Relaxed crystal structures

Fe2Ga5Ge (P-1), relaxed in r2SCAN:
{"group": "P-1", "cell": {"a": 6.208, "b": 6.305, "c": 7.333, "alpha": 79.07, "beta": 78.5, "gamma": 77.25}, "sites": [["Fe", "2i", 0.1426, 0.6335, 0.9962], ["Fe", "2i", 0.2885, 0.2011, 0.5007], ["Ga", "1a", 0, 0, 0], ["Ga", "1h", 0.5, 0.5, 0.5], ["Ga", "2i", 0.1404, 0.2743, 0.2024], ["Ga", "2i", 0.1462, 0.6356, 0.342], ["Ga", "2i", 0.2241, 0.348, 0.7955], ["Ga", "2i", 0.3502, 0.8486, 0.7246], ["Ge", "1b", 0, 0, 0.5], ["Ge", "1e", 0.5, 0.5, 0]]}

Fe2ZnGa5 (P42/m), relaxed in r2SCAN:
{"group": "P4_2/m", "cell": {"a": 6.25, "c": 6.439}, "sites": [["Fe", "4j", 0.361, 0.8492, 0], ["Zn", "2a", 0, 0, 0], ["Ga", "2b", 0.5, 0.5, 0], ["Ga", "8k", 0.1535, 0.6696, 0.2602]]}

Ta7Fe17Ga8 (I4mm), relaxed in r2SCAN:
{"group": "I4mm", "cell": {"a": 8.46, "c": 11.807}, "sites": [["Ta", "2a", 0, 0, 0], ["Ta", "4b", 0, 0.5, 0], ["Ta", "8c", 0.2499, 0.2499, 0.7492], ["Fe", "2a", 0, 0, 0.489], ["Fe", "8d", 0.2396, 0, 0.6203], ["Fe", "8d", 0.2437, 0, 0.3768], ["Fe", "8d", 0.2507, 0, 0.1244], ["Fe", "8d", 0.2511, 0, 0.8747], ["Ga", "2a", 0, 0, 0.2477], ["Ga", "2a", 0, 0, 0.7527], ["Ga", "4b", 0, 0.5, 0.2497], ["Ga", "8c", 0.2481, 0.2481, 0.9989]]}

V7Fe17Ga8 (I4mm), relaxed in r2SCAN:
{"group": "I4mm", "cell": {"a": 8.219, "c": 11.526}, "sites": [["V", "2a", 0, 0, 0], ["V", "4b", 0, 0.5, 0], ["V", "8c", 0.25, 0.25, 0.2494], ["Fe", "2a", 0, 0, 0.4901], ["Fe", "8d", 0.2456, 0, 0.6229], ["Fe", "8d", 0.2484, 0, 0.3745], ["Fe", "8d", 0.2504, 0, 0.1242], ["Fe", "8d", 0.251, 0, 0.8744], ["Ga", "2a", 0, 0, 0.2474], ["Ga", "2a", 0, 0, 0.7523], ["Ga", "4b", 0, 0.5, 0.2493], ["Ga", "8c", 0.2484, 0.2484, 0.9991]]}

V7Fe17Ga4Al4 (I4/mmm), relaxed in r2SCAN:
{"group": "I4/mmm", "cell": {"a": 8.214, "c": 11.505}, "sites": [["Fe", "2a", 0, 0, 0], ["V", "2b", 0, 0, 0.5], ["V", "4c", 0, 0.5, 0], ["V", "8f", 0.25, 0.25, 0.25], ["Fe", "16n", 0, 0.2474, 0.124], ["Fe", "16n", 0, 0.2504, 0.3748], ["Al", "4e", 0, 0, 0.2514], ["Al", "4d", 0, 0.5, 0.25], ["Ga", "8h", 0.2518, 0.2518, 0]]}

V7MnFe16Ga4Al4 (I4/mmm), relaxed in r2SCAN:
{"group": "I4/mmm", "cell": {"a": 8.003, "c": 11.311}, "sites": [["Mn", "2a", 0, 0, 0], ["V", "2b", 0, 0, 0.5], ["V", "4c", 0, 0.5, 0], ["V", "8f", 0.25, 0.25, 0.25], ["Fe", "16n", 0, 0.2501, 0.1255], ["Fe", "16n", 0, 0.2496, 0.3743], ["Al", "4e", 0, 0, 0.2493], ["Al", "4d", 0, 0.5, 0.25], ["Ga", "8h", 0.2499, 0.2499, 0]]}

V7Fe17Ga4Al4 (I4/mmm), relaxed in r2SCAN:
{"group": "I4/mmm", "cell": {"a": 8.165, "c": 11.631}, "sites": [["Fe", "2a", 0, 0, 0], ["V", "2b", 0, 0, 0.5], ["V", "4c", 0, 0.5, 0], ["V", "8f", 0.25, 0.25, 0.25], ["Fe", "16n", 0, 0.2477, 0.1238], ["Fe", "16n", 0, 0.2503, 0.3751], ["Ga", "4e", 0, 0, 0.2519], ["Ga", "4d", 0, 0.5, 0.25], ["Al", "8h", 0.2513, 0.2513, 0]]}

V7Fe17Ga4Al4 (P4/mmm), relaxed in r2SCAN:
{"group": "P4/mmm", "cell": {"a": 3.997, "c": 23.231}, "sites": [["Fe", "1a", 0, 0, 0], ["V", "2h", 0.5, 0.5, 0.134], ["V", "2g", 0, 0, 0.2559], ["V", "2h", 0.5, 0.5, 0.3783], ["V", "1b", 0, 0, 0.5], ["Ga", "1c", 0.5, 0.5, 0], ["Ga", "2g", 0, 0, 0.1334], ["Al", "2h", 0.5, 0.5, 0.2567], ["Al", "2g", 0, 0, 0.3778], ["Ga", "1d", 0.5, 0.5, 0.5], ["Fe", "4i", 0, 0.5, 0.0667], ["Fe", "4i", 0, 0.5, 0.1955], ["Fe", "4i", 0, 0.5, 0.3172], ["Fe", "4i", 0, 0.5, 0.4386]]}

V7Fe17Ga4Al4 (I4mm), relaxed in r2SCAN:
{"group": "I4mm", "cell": {"a": 8.159, "c": 11.76}, "sites": [["Ga", "2a", 0, 0, 0.002], ["Fe", "2a", 0, 0, 0.2454], ["Ga", "2a", 0, 0, 0.7388], ["Ga", "4b", 0, 0.5, 0.2484], ["V", "2a", 0, 0, 0.4981], ["V", "4b", 0, 0.5, -0.0033], ["V", "8c", 0.2511, 0.2511, 0.2455], ["Al", "8c", 0.2514, 0.2514, -0.0036], ["Fe", "8d", 0.2477, 0, 0.1252], ["Fe", "8d", 0.244, 0, 0.3685], ["Fe", "8d", 0.2527, 0, 0.6194], ["Fe", "8d", 0.2449, 0, 0.8716]]}
